Relaxed crystal structures

W3RhP2 (R-3m), relaxed in r2SCAN+rVV10:
{"group": "R-3m", "cell": {"a": 3.176, "c": 30.873}, "sites": [["W", "3a", 0, 0, 0], ["W", "6c", 0, 0, 0.4004], ["Rh", "3b", 0, 0, 0.5], ["P", "6c", 0, 0, 0.1171]]}

W3RhP2 (I-4m2), relaxed in r2SCAN+rVV10:
{"group": "I-4m2", "cell": {"a": 3.23, "c": 16.823}, "sites": [["Rh", "2a", 0, 0, 0], ["W", "2c", 0, 0.5, 0.25], ["W", "4f", 0, 0.5, 0.8446], ["P", "4f", 0, 0.5, 0.0934]]}

W3RhP2 (P21/m), relaxed in r2SCAN+rVV10:
{"group": "P2_1/m", "cell": {"a": 5.844, "b": 3.978, "c": 7.169, "beta": 90.01}, "sites": [["W", "2e", 0.03, 0.25, 0.668], ["W", "2e", 0.5222, 0.25, 0.83], ["Rh", "2e", 0.1318, 0.25, 0.0732], ["W", "2e", 0.6467, 0.25, 0.4447], ["P", "2e", 0.736, 0.25, 0.1171], ["P", "2e", 0.2427, 0.25, 0.3712]]}

W3RhP2 (I-4m2), relaxed in r2SCAN+rVV10:
{"group": "I-4m2", "cell": {"a": 3.207, "c": 220.709}, "sites": [["Rh", "2a", 0, 0, 0], ["Rh", "4e", 0, 0, 0.0294], ["Rh", "4e", 0, 0, 0.0587], ["Rh", "4f", 0, 0.5, 0.9893], ["Rh", "4f", 0, 0.5, 0.0186], ["Rh", "4f", 0, 0.5, 0.9599], ["Rh", "4f", 0, 0.5, 0.048], ["P", "4f", 0, 0.5, 0.0074], ["P", "4f", 0, 0.5, 0.9781], ["P", "4f", 0, 0.5, 0.0368], ["P", "4f", 0, 0.5, 0.9488], ["P", "4f", 0, 0.5, 0.0659], ["P", "4f", 0, 0.5, 0.0915], ["P", "4f", 0, 0.5, 0.1168], ["P", "4f", 0, 0.5, 0.1421], ["P", "4f", 0, 0.5, 0.1674], ["P", "4e", 0, 0, 0.5789], ["P", "4e", 0, 0, 0.6042], ["P", "4e", 0, 0, 0.6295], ["P", "4e", 0, 0, 0.6548], ["W", "4f", 0, 0.5, 0.9294], ["W", "4f", 0, 0.5, 0.9042], ["W", "4f", 0, 0.5, 0.8789], ["W", "4f", 0, 0.5, 0.8536], ["W", "4e", 0, 0, 0.0831], ["W", "4e", 0, 0, 0.1084], ["W", "4e", 0, 0, 0.1337], ["W", "4e", 0, 0, 0.1591], ["W", "4f", 0, 0.5, 0.8283], ["W", "4f", 0, 0.5, 0.1794], ["W", "4f", 0, 0.5, 0.8138], ["W", "4f", 0, 0.5, 0.1933], ["W", "4f", 0, 0.5, 0.7996], ["W", "4f", 0, 0.5, 0.2075], ["W", "4f", 0, 0.5, 0.7855], ["W", "4f", 0, 0.5, 0.2216], ["W", "4f", 0, 0.5, 0.7713], ["W", "4f", 0, 0.5, 0.2358], ["W", "4f", 0, 0.5, 0.7571], ["W", "2c", 0, 0.5, 0.25]]}

W3RhP2 (Imm2), relaxed in r2SCAN+rVV10:
{"group": "Imm2", "cell": {"a": 3.212, "b": 3.243, "c": 33.68}, "sites": [["Rh", "2a", 0, 0, 0], ["P", "2b", 0, 0.5, 0.0472], ["W", "2b", 0, 0.5, 0.5775], ["P", "2a", 0, 0, 0.6313], ["W", "2a", 0, 0, 0.1588], ["P", "2b", 0, 0.5, 0.2131], ["W", "2b", 0, 0.5, 0.7414], ["W", "2b", 0, 0.5, 0.2906], ["W", "2b", 0, 0.5, 0.8359], ["W", "2b", 0, 0.5, 0.3771], ["Rh", "2b", 0, 0.5, 0.9291], ["P", "2b", 0, 0.5, 0.4511]]}

W3RhP2 (P-62m), relaxed in r2SCAN+rVV10:
{"group": "P-62m", "cell": {"a": 6.074, "c": 7.856}, "sites": [["Rh", "3f", 0.2632, 0, 0], ["W", "3g", 0.2544, 0, 0.5], ["W", "6i", 0.5881, 0, 0.2465], ["P", "2c", "1/3", "2/3", 0], ["P", "2d", "1/3", "2/3", 0.5], ["P", "2e", 0, 0, 0.2429]]}

W3RhP2 (P21/m), relaxed in r2SCAN+rVV10:
{"group": "P2_1/m", "cell": {"a": 5.667, "b": 3.024, "c": 9.965, "beta": 90.08}, "sites": [["Rh", "2e", 0.814, 0.25, 0.0619], ["W", "2e", 0.3224, 0.25, 0.4331], ["W", "2e", 0.876, 0.25, 0.7888], ["W", "2e", 0.3556, 0.25, 0.7195], ["P", "2e", 0.4135, 0.25, 0.1262], ["P", "2e", 0.8976, 0.25, 0.4016]]}

W3RhP2 (P42/mmc), relaxed in r2SCAN+rVV10:
{"group": "P4_2/mmc", "cell": {"a": 3.224, "c": 16.946}, "sites": [["Rh", "2c", 0, 0.5, 0], ["W", "2e", 0, 0, 0.25], ["W", "4h", 0.5, 0.5, 0.1552], ["P", "4g", 0, 0, 0.0959]]}

WRhP (Pnma), no spin, relaxed in r2SCAN+rVV10:
{"group": "Pnma", "cell": {"a": 5.866, "b": 3.934, "c": 7.009}, "sites": [["W", "4c", 0.0334, 0.25, 0.164], ["Rh", "4c", 0.1345, 0.25, 0.5752], ["P", "4c", 0.2457, 0.25, 0.8835]]}

W3RhP2 (Pmmn), relaxed in r2SCAN+rVV10:
{"group": "Pmmn", "origin": 2, "cell": {"a": 3.227, "b": 3.219, "c": 33.679}, "sites": [["W", "2a", 0.25, 0.25, 0.0231], ["W", "2a", 0.25, 0.25, 0.1142], ["W", "2a", 0.25, 0.25, 0.3189], ["W", "2a", 0.25, 0.25, 0.8369], ["W", "2a", 0.25, 0.25, 0.9306], ["W", "2b", 0.25, 0.75, 0.601], ["Rh", "2a", 0.25, 0.25, 0.4737], ["Rh", "2b", 0.25, 0.75, 0.2408], ["P", "2a", 0.25, 0.25, 0.194], ["P", "2a", 0.25, 0.25, 0.5451], ["P", "2a", 0.25, 0.25, 0.7114], ["P", "2b", 0.25, 0.75, 0.3724]]}

W3RhP2 (I-4m2), no spin, relaxed in r2SCAN+rVV10:
{"group": "I-4m2", "cell": {"a": 3.219, "c": 219.207}, "sites": [["Rh", "2a", 0, 0, 0], ["P", "4f", 0, 0.5, 0.0074], ["W", "4f", 0, 0.5, 0.9879], ["P", "4e", 0, 0, 0.0203], ["W", "4e", 0, 0, 0.5244], ["P", "4f", 0, 0.5, 0.033], ["Rh", "4f", 0, 0.5, 0.9642], ["Rh", "4f", 0, 0.5, 0.044], ["P", "4f", 0, 0.5, 0.9532], ["W", "4e", 0, 0, 0.0554], ["P", "4e", 0, 0, 0.5595], ["W", "4f", 0, 0.5, 0.0677], ["P", "4f", 0, 0.5, 0.9276], ["Rh", "4e", 0, 0, 0.5798], ["P", "4f", 0, 0.5, 0.0872], ["W", "4f", 0, 0.5, 0.9081], ["P", "4e", 0, 0, 0.6001], ["W", "4e", 0, 0, 0.1042], ["P", "4f", 0, 0.5, 0.1128], ["Rh", "4f", 0, 0.5, 0.8843], ["Rh", "4f", 0, 0.5, 0.1238], ["P", "4f", 0, 0.5, 0.8734], ["W", "4e", 0, 0, 0.6352], ["P", "4e", 0, 0, 0.1393], ["W", "4f", 0, 0.5, 0.1476], ["P", "4f", 0, 0.5, 0.8478], ["Rh", "4e", 0, 0, 0.1596], ["P", "4f", 0, 0.5, 0.1668], ["W", "4f", 0, 0.5, 0.8285], ["W", "4f", 0, 0.5, 0.1791], ["W", "4f", 0, 0.5, 0.8141], ["W", "4f", 0, 0.5, 0.1931], ["W", "4f", 0, 0.5, 0.7998], ["W", "4f", 0, 0.5, 0.2073], ["W", "4f", 0, 0.5, 0.7856], ["W", "4f", 0, 0.5, 0.2215], ["W", "4f", 0, 0.5, 0.7713], ["W", "4f", 0, 0.5, 0.2358], ["W", "4f", 0, 0.5, 0.7571], ["W", "2c", 0, 0.5, 0.25]]}
